Relaxed structures from a DFT study of the reaction SiH4(g) → SiH3* + H* (dissociative adsorption) at the two atoms of one dimer (bare Si and bare Si) on clean Si(001)-2×1, with one As atom just under the site

They can include metastable forms and reference structures, such as a clean host or a free molecule. Learned potentials proposed many of the starting structures, and made any amorphous part.

A slab (AsH36Si112, net moment 1 μB), relaxed in r2SCAN+rVV10 with the first 64 atoms held:
149
Lattice="15.3748 0 0 0 15.3748 0 0 0 25" pbc="T T F"
H 1.922 0.789 6
H 5.766 0.789 6
H 9.609 0.789 6
H 13.453 0.789 6
H 1.922 3.055 6
H 5.766 3.055 6
H 9.609 3.055 6
H 13.453 3.055 6
H 1.922 4.633 6
H 5.766 4.633 6
H 9.609 4.633 6
H 13.453 4.633 6
H 1.922 6.899 6
H 5.766 6.899 6
H 9.609 6.899 6
H 13.453 6.899 6
H 1.922 8.476 6
H 5.766 8.476 6
H 9.609 8.476 6
H 13.453 8.476 6
H 1.922 10.742 6
H 5.766 10.742 6
H 9.609 10.742 6
H 13.453 10.742 6
H 1.922 12.32 6
H 5.766 12.32 6
H 9.609 12.32 6
H 13.453 12.32 6
H 1.922 14.586 6
H 5.766 14.586 6
H 9.609 14.586 6
H 13.453 14.586 6
Si 1.922 1.922 6.968
Si 5.766 1.922 6.968
Si 9.609 1.922 6.968
Si 13.453 1.922 6.968
Si 1.922 5.766 6.968
Si 5.766 5.766 6.968
Si 9.609 5.766 6.968
Si 13.453 5.766 6.968
Si 1.922 9.609 6.968
Si 5.766 9.609 6.968
Si 9.609 9.609 6.968
Si 13.453 9.609 6.968
Si 1.922 13.453 6.968
Si 5.766 13.453 6.968
Si 9.609 13.453 6.968
Si 13.453 13.453 6.968
Si 0 1.922 8.327
Si 3.844 1.922 8.327
Si 7.687 1.922 8.327
Si 11.531 1.922 8.327
Si 0 5.766 8.327
Si 3.844 5.766 8.327
Si 7.687 5.766 8.327
Si 11.531 5.766 8.327
Si 0 9.609 8.327
Si 3.844 9.609 8.327
Si 7.687 9.609 8.327
Si 11.531 9.609 8.327
Si 0 13.453 8.327
Si 3.844 13.453 8.327
Si 7.687 13.453 8.327
Si 11.531 13.453 8.327
Si 3.856 -0.002 9.687
Si 7.631 0 9.69
Si 11.544 0.002 9.692
Si 15.314 0 9.686
Si 3.888 3.842 9.679
Si 7.666 3.841 9.676
Si 11.589 3.845 9.687
Si 15.355 3.845 9.685
Si 3.857 7.686 9.681
Si 7.627 7.688 9.672
Si 11.564 7.688 9.676
Si 15.325 7.688 9.681
Si 3.901 11.53 9.686
Si 7.672 11.533 9.685
Si 11.591 11.53 9.687
Si 15.36 11.531 9.686
Si 9.622 3.83 10.944
Si 9.587 7.722 10.915
Si 9.635 11.54 10.949
Si 9.581 0.003 10.965
Si 1.942 3.84 10.953
Si 1.9 7.688 10.952
Si 1.949 11.529 10.952
Si 1.891 15.371 10.952
Si 13.424 0.002 11.146
Si 5.787 3.812 11.119
Si 13.478 3.845 11.144
Si 5.743 7.706 11.127
Si 13.438 7.695 11.135
Si 5.795 11.531 11.137
Si 13.483 11.534 11.142
Si 5.736 15.362 11.139
Si 9.657 5.79 12.191
Si 1.917 1.918 12.276
Si 9.608 1.928 12.302
Si 1.931 5.765 12.272
Si 1.93 9.606 12.278
Si 9.615 9.618 12.264
Si 1.924 13.45 12.277
Si 9.617 13.453 12.287
Si 5.742 1.908 12.545
Si 5.707 5.752 12.478
Si 13.465 5.776 12.538
Si 5.775 9.613 12.549
Si 13.466 9.611 12.546
Si 13.454 1.926 12.555
Si 5.766 13.444 12.554
Si 13.457 13.454 12.553
As 7.81 5.824 13.729
Si 0.104 1.815 13.808
Si 7.758 1.766 13.804
Si 3.726 2.023 13.806
Si 11.43 2.031 13.816
Si 3.743 5.648 13.818
Si 11.405 5.699 13.752
Si 0.117 5.869 13.806
Si 0.117 9.505 13.805
Si 7.805 9.475 13.79
Si 3.752 9.725 13.801
Si 11.421 9.721 13.769
Si 3.739 13.346 13.805
Si 11.435 13.351 13.811
Si 7.796 13.523 13.804
Si 0.108 13.557 13.805
Si 0.987 3.838 14.538
Si 8.717 3.754 14.492
Si 2.899 7.694 14.525
Si 0.99 11.534 14.535
Si 8.693 11.496 14.528
Si 2.858 15.369 14.539
Si 10.561 0 14.555
Si 10.617 7.715 14.671
Si 10.916 3.897 15.24
Si 10.915 11.516 15.248
Si 3.212 3.834 15.274
Si 0.677 7.686 15.252
Si 8.284 7.681 15.327
Si 3.215 11.533 15.263
Si 8.33 15.343 15.256
Si 0.634 15.372 15.259
H 13.289 6.431 16.172
H 13.27 8.925 16.258
H 11.219 7.66 16.36
Si 12.733 7.655 16.774
H 12.675 7.6 18.251

A slab (AsH36Si112, net moment 1 μB), relaxed in r2SCAN+rVV10 with the first 64 atoms held:
149
Lattice="15.3748 0 0 0 15.3748 0 0 0 25" pbc="T T F"
H 1.922 0.789 6
H 5.766 0.789 6
H 9.609 0.789 6
H 13.453 0.789 6
H 1.922 3.055 6
H 5.766 3.055 6
H 9.609 3.055 6
H 13.453 3.055 6
H 1.922 4.633 6
H 5.766 4.633 6
H 9.609 4.633 6
H 13.453 4.633 6
H 1.922 6.899 6
H 5.766 6.899 6
H 9.609 6.899 6
H 13.453 6.899 6
H 1.922 8.476 6
H 5.766 8.476 6
H 9.609 8.476 6
H 13.453 8.476 6
H 1.922 10.742 6
H 5.766 10.742 6
H 9.609 10.742 6
H 13.453 10.742 6
H 1.922 12.32 6
H 5.766 12.32 6
H 9.609 12.32 6
H 13.453 12.32 6
H 1.922 14.586 6
H 5.766 14.586 6
H 9.609 14.586 6
H 13.453 14.586 6
Si 1.922 1.922 6.968
Si 5.766 1.922 6.968
Si 9.609 1.922 6.968
Si 13.453 1.922 6.968
Si 1.922 5.766 6.968
Si 5.766 5.766 6.968
Si 9.609 5.766 6.968
Si 13.453 5.766 6.968
Si 1.922 9.609 6.968
Si 5.766 9.609 6.968
Si 9.609 9.609 6.968
Si 13.453 9.609 6.968
Si 1.922 13.453 6.968
Si 5.766 13.453 6.968
Si 9.609 13.453 6.968
Si 13.453 13.453 6.968
Si 0 1.922 8.327
Si 3.844 1.922 8.327
Si 7.687 1.922 8.327
Si 11.531 1.922 8.327
Si 0 5.766 8.327
Si 3.844 5.766 8.327
Si 7.687 5.766 8.327
Si 11.531 5.766 8.327
Si 0 9.609 8.327
Si 3.844 9.609 8.327
Si 7.687 9.609 8.327
Si 11.531 9.609 8.327
Si 0 13.453 8.327
Si 3.844 13.453 8.327
Si 7.687 13.453 8.327
Si 11.531 13.453 8.327
Si 7.631 -0.001 9.688
Si 11.545 0.003 9.686
Si 15.31 0 9.684
Si 3.894 3.842 9.676
Si 7.671 3.843 9.68
Si 11.581 3.845 9.691
Si 15.351 3.844 9.685
Si 3.861 7.687 9.686
Si 7.639 7.689 9.683
Si 11.558 7.686 9.68
Si 15.319 7.688 9.683
Si 3.907 11.531 9.681
Si 7.673 11.531 9.682
Si 11.593 11.531 9.681
Si 15.359 11.532 9.684
Si 3.858 15.372 9.687
Si 1.945 3.84 10.942
Si 1.897 7.689 10.949
Si 9.597 7.718 10.945
Si 1.953 11.531 10.939
Si 9.639 11.537 10.939
Si 1.889 15.371 10.945
Si 9.621 3.833 10.965
Si 9.584 15.372 10.956
Si 13.421 0.004 11.14
Si 5.788 3.815 11.121
Si 13.474 3.845 11.144
Si 5.749 7.707 11.135
Si 13.431 7.694 11.137
Si 5.794 11.527 11.135
Si 13.482 11.537 11.137
Si 5.738 15.358 11.14
Si 9.671 5.789 12.235
Si 1.913 1.92 12.268
Si 9.596 1.915 12.296
Si 1.93 5.761 12.266
Si 1.929 9.615 12.272
Si 9.637 9.627 12.271
Si 1.923 13.448 12.272
Si 9.622 13.45 12.264
Si 5.746 1.906 12.543
Si 5.71 5.75 12.487
Si 13.46 5.774 12.54
Si 13.449 9.615 12.541
Si 13.441 13.458 12.544
Si 13.444 1.923 12.552
Si 5.778 9.619 12.559
Si 5.773 13.437 12.554
Si 0.099 1.817 13.804
Si 7.755 1.757 13.806
Si 3.726 2.025 13.799
Si 11.418 2.019 13.812
Si 3.737 5.651 13.819
Si 11.432 5.705 13.798
As 7.803 5.823 13.755
Si 0.112 5.87 13.8
Si 0.101 9.499 13.79
Si 7.831 9.512 13.773
Si 3.743 9.72 13.805
Si 11.438 9.757 13.802
Si 3.74 13.34 13.806
Si 11.423 13.337 13.804
Si 7.823 13.517 13.774
Si 0.094 13.565 13.792
Si 8.711 3.746 14.485
Si 0.99 3.841 14.537
Si 2.864 7.692 14.537
Si 0.958 11.533 14.52
Si 2.853 15.368 14.532
Si 10.541 15.361 14.522
Si 10.591 7.734 14.553
Si 8.658 11.514 14.676
Si 10.902 3.871 15.245
Si 8.318 15.323 15.25
Si 3.215 3.832 15.273
Si 0.637 7.688 15.25
Si 8.339 7.719 15.292
Si 3.177 11.53 15.258
Si 10.958 11.543 15.314
Si 0.629 15.372 15.252
H 5.95 10.292 16.28
H 5.953 12.775 16.269
H 8.013 11.529 16.405
Si 6.518 11.536 16.832
H 6.556 11.541 18.311

A slab (AsH36Si112, net moment 1 μB), relaxed in r2SCAN+rVV10 with the first 64 atoms held:
149
Lattice="15.3748 0 0 0 15.3748 0 0 0 25" pbc="T T F"
H 1.922 0.789 6
H 5.766 0.789 6
H 9.609 0.789 6
H 13.453 0.789 6
H 1.922 3.055 6
H 5.766 3.055 6
H 9.609 3.055 6
H 13.453 3.055 6
H 1.922 4.633 6
H 5.766 4.633 6
H 9.609 4.633 6
H 13.453 4.633 6
H 1.922 6.899 6
H 5.766 6.899 6
H 9.609 6.899 6
H 13.453 6.899 6
H 1.922 8.476 6
H 5.766 8.476 6
H 9.609 8.476 6
H 13.453 8.476 6
H 1.922 10.742 6
H 5.766 10.742 6
H 9.609 10.742 6
H 13.453 10.742 6
H 1.922 12.32 6
H 5.766 12.32 6
H 9.609 12.32 6
H 13.453 12.32 6
H 1.922 14.586 6
H 5.766 14.586 6
H 9.609 14.586 6
H 13.453 14.586 6
Si 1.922 1.922 6.968
Si 5.766 1.922 6.968
Si 9.609 1.922 6.968
Si 13.453 1.922 6.968
Si 1.922 5.766 6.968
Si 5.766 5.766 6.968
Si 9.609 5.766 6.968
Si 13.453 5.766 6.968
Si 1.922 9.609 6.968
Si 5.766 9.609 6.968
Si 9.609 9.609 6.968
Si 13.453 9.609 6.968
Si 1.922 13.453 6.968
Si 5.766 13.453 6.968
Si 9.609 13.453 6.968
Si 13.453 13.453 6.968
Si 0 1.922 8.327
Si 3.844 1.922 8.327
Si 7.687 1.922 8.327
Si 11.531 1.922 8.327
Si 0 5.766 8.327
Si 3.844 5.766 8.327
Si 7.687 5.766 8.327
Si 11.531 5.766 8.327
Si 0 9.609 8.327
Si 3.844 9.609 8.327
Si 7.687 9.609 8.327
Si 11.531 9.609 8.327
Si 0 13.453 8.327
Si 3.844 13.453 8.327
Si 7.687 13.453 8.327
Si 11.531 13.453 8.327
Si 7.631 -0.001 9.686
Si 11.544 0.002 9.688
Si 15.308 0 9.683
Si 3.894 3.842 9.675
Si 7.671 3.843 9.68
Si 11.581 3.844 9.691
Si 15.35 3.844 9.684
Si 3.861 7.687 9.684
Si 7.64 7.689 9.683
Si 11.559 7.687 9.682
Si 15.317 7.688 9.681
Si 3.908 11.531 9.681
Si 7.675 11.532 9.683
Si 11.592 11.531 9.683
Si 15.36 11.532 9.684
Si 3.857 15.373 9.686
Si 1.944 3.842 10.939
Si 1.896 7.687 10.944
Si 9.597 7.718 10.947
Si 1.955 11.53 10.94
Si 9.639 11.537 10.944
Si 1.888 15.373 10.944
Si 9.621 3.832 10.965
Si 9.582 15.371 10.957
Si 13.422 0.002 11.144
Si 5.788 3.815 11.118
Si 13.473 3.845 11.146
Si 5.749 7.706 11.133
Si 13.433 7.693 11.14
Si 5.796 11.527 11.135
Si 13.483 11.535 11.139
Si 5.737 15.36 11.136
Si 9.673 5.787 12.235
Si 1.913 1.923 12.266
Si 9.595 1.914 12.297
Si 1.928 5.762 12.265
Si 1.928 9.609 12.269
Si 9.639 9.626 12.277
Si 1.925 13.449 12.269
Si 9.618 13.451 12.271
Si 5.745 1.907 12.54
Si 5.71 5.749 12.484
Si 13.459 5.774 12.544
Si 13.457 9.615 12.546
Si 13.448 13.455 12.549
Si 13.444 1.924 12.554
Si 5.781 9.617 12.556
Si 5.773 13.441 12.55
As 7.801 5.821 13.75
Si 0.1 1.82 13.804
Si 7.752 1.755 13.806
Si 3.726 2.029 13.798
Si 11.416 2.019 13.814
Si 3.736 5.651 13.816
Si 11.429 5.705 13.803
Si 0.114 5.874 13.802
Si 0.112 9.502 13.799
Si 7.827 9.506 13.778
Si 3.748 9.72 13.798
Si 11.441 9.745 13.803
Si 3.744 13.343 13.801
Si 11.424 13.343 13.804
Si 7.814 13.528 13.783
Si 0.105 13.555 13.8
Si 8.707 3.745 14.478
Si 0.995 3.843 14.533
Si 2.864 7.694 14.531
Si 0.992 11.53 14.535
Si 2.856 15.37 14.531
Si 10.535 15.364 14.522
Si 10.588 7.73 14.571
Si 8.649 11.515 14.656
Si 10.894 3.869 15.245
Si 3.219 3.835 15.276
Si 0.644 7.688 15.261
Si 8.33 7.711 15.296
Si 3.22 11.53 15.259
Si 10.945 11.542 15.292
Si 8.313 15.33 15.262
Si 0.634 15.373 15.25
H 7.727 11.572 16.245
Si 8.196 11.369 17.703
H 8.915 10.083 17.754
H 9.03 12.533 18.046
H 6.925 11.335 18.46
